Relaxed structures: R-3m KLuS2(10-14) on F-43m GaP(110)

2 cells of KLuS2(10-14) on 3 of GaP(110), with [1-210] along [1-10]; the film is strained by −2.2% and −4.7% in the plane and +1.5% along its normal. The learned potential PET-MAD placed the film on the substrate, for up to three pairs of terminations. DFT then relaxed up to 6 Å on each side of the interface, with the rest of the substrate held and the rest of the film rigid, and the same atoms of each slab alone.

The interface (30 Ga, 14 K, 14 Lu, 30 P and 28 S atoms), relaxed in r2SCAN+rVV10:
116
Lattice="3.8427 0 0 0 16.3033 0 0 0 51.84" pbc="T T F"
P 3.837 1.202 6.818
P 3.837 6.637 6.818
P 3.837 12.071 6.818
Ga 1.916 2.338 7.418
Ga 1.916 7.773 7.418
Ga 1.916 13.207 7.418
Ga 3.842 0.001 8.867
Ga 3.842 5.435 8.867
Ga 3.842 10.87 8.867
P 1.919 4.078 8.954
P 1.919 9.512 8.954
P 1.919 14.946 8.954
P 3.842 1.336 10.845
P 3.842 6.77 10.845
P 3.842 12.205 10.845
Ga 1.922 2.704 10.882
Ga 1.922 8.138 10.882
Ga 1.922 13.572 10.882
Ga 0 0 12.781
P 1.921 4.076 12.781
Ga 0 5.434 12.781
P 1.921 9.51 12.781
Ga 0 10.869 12.781
P 1.921 14.945 12.781
P 0 1.359 14.702
Ga 1.921 2.717 14.702
P 0 6.793 14.702
Ga 1.921 8.152 14.702
P 0 12.227 14.702
Ga 1.921 13.586 14.702
Ga 0 0 16.624
P 1.921 4.076 16.624
Ga 0 5.434 16.624
P 1.921 9.51 16.624
Ga 0 10.869 16.624
P 1.921 14.945 16.624
P 0 1.359 18.545
Ga 1.921 2.717 18.545
P 0 6.793 18.545
Ga 1.921 8.152 18.545
P 0 12.227 18.545
Ga 1.921 13.586 18.545
P 1.922 9.499 20.415
Ga 0 10.802 20.358
P 1.921 15.023 20.431
P 1.921 4.009 20.543
Ga 0 5.402 20.486
Ga 0 0.083 20.568
P 0 12.239 22.173
Ga 1.921 13.534 22.204
P 0 6.88 22.33
Ga 1.921 8.2 22.362
Ga 1.921 2.739 22.599
P 0 1.299 22.686
Ga 3.841 10.646 23.799
Ga 0.001 5.599 24.268
P 1.92 9.511 24.315
P 1.922 14.457 24.293
Ga 0 15.735 24.348
P 1.922 4.258 24.416
K 1.922 1.664 26.22
S 0.001 6.911 26.267
S 0.001 15.728 26.826
Lu 1.922 5.242 27.091
Lu 1.923 13.831 27.082
K 1.928 9.431 27.294
S 0.002 12.019 27.292
S 0.001 3.537 27.577
S 1.922 5.85 29.688
S 1.922 14.004 29.751
K 0.001 0.077 29.881
Lu 0.001 12.211 30.041
Lu 0 4.009 30.13
K 0.001 8.074 30.217
S 1.922 10.397 30.31
S 1.922 2.267 30.414
S 0.001 4.206 32.79
S 0.001 12.358 32.79
Lu 1.921 2.388 33.021
K 1.922 6.466 33.02
Lu 1.921 10.54 33.021
K 1.922 14.617 33.02
S 3.842 0.572 33.254
S 3.842 8.723 33.254
S 1.922 2.487 35.718
S 1.922 10.639 35.718
Lu 0 0.669 35.949
K 0.001 4.746 35.948
Lu 0 8.821 35.949
K 0.001 12.898 35.948
S 1.921 7.004 36.182
S 1.921 15.156 36.182
S 0.001 0.768 38.646
S 0.001 8.92 38.646
K 1.922 3.027 38.876
Lu 1.921 7.102 38.877
K 1.922 11.179 38.876
Lu 1.921 15.253 38.877
S 3.842 5.285 39.11
S 3.842 13.437 39.11
S 1.923 7.186 41.594
S 1.923 15.337 41.594
Lu 0 5.407 41.808
Lu 0 13.559 41.808
K 0.003 1.268 41.854
S 1.921 3.558 41.917
K 0.003 9.419 41.854
S 1.921 11.71 41.917
Lu 1.921 3.515 44.5
S 0.003 5.369 44.509
Lu 1.921 11.667 44.5
S 0.003 13.521 44.509
S 0 1.854 44.983
K 1.926 7.661 45.039
S 0 10.005 44.983
K 1.926 15.812 45.039

The strained slab of R-3m KLuS2(10-14) alone (14 K, 14 Lu and 28 S atoms), relaxed in r2SCAN+rVV10:
56
Lattice="3.8427 0 0 0 16.3033 0 0 0 32" pbc="T T F"
K 1.923 1.81 6.891
K 1.922 9.961 6.902
S 0 7.604 6.964
S 0.001 15.757 6.964
S 0 4.107 7.457
Lu 1.921 5.943 7.469
S 0 12.26 7.457
Lu 1.921 14.096 7.469
S 1.921 5.922 10.034
S 1.921 14.074 10.035
K 3.842 0.074 10.117
K 0 8.226 10.114
Lu 3.842 4.084 10.164
Lu 0 12.237 10.164
S 1.921 2.321 10.377
S 1.921 10.473 10.377
S 0.001 4.216 12.857
S 0.001 12.367 12.857
Lu 1.921 2.397 13.088
K 1.922 6.475 13.087
Lu 1.921 10.549 13.088
K 1.922 14.627 13.087
S 3.842 0.581 13.321
S 3.842 8.732 13.321
S 1.922 2.497 15.785
S 1.922 10.648 15.785
Lu 3.842 0.678 16.015
K 0.001 4.756 16.015
Lu 3.842 8.83 16.015
K 0.001 12.907 16.015
S 1.92 7.013 16.249
S 1.92 15.165 16.249
S 0.001 0.777 18.713
S 0.001 8.929 18.713
K 1.922 3.037 18.943
Lu 1.921 7.111 18.944
K 1.922 11.188 18.943
Lu 1.921 15.262 18.944
S 3.842 5.294 19.177
S 3.842 13.446 19.177
S 1.922 7.195 21.66
S 1.922 15.347 21.66
K 0.002 1.277 21.921
Lu 3.842 5.416 21.875
K 0.002 9.429 21.921
Lu 3.842 13.568 21.875
S 1.921 3.567 21.983
S 1.921 11.719 21.983
Lu 1.92 3.524 24.566
S 0.002 5.379 24.576
Lu 1.92 11.676 24.566
S 0.002 13.53 24.576
S 0 1.863 25.049
S 0 10.015 25.049
K 1.925 7.67 25.105
K 1.925 15.822 25.105
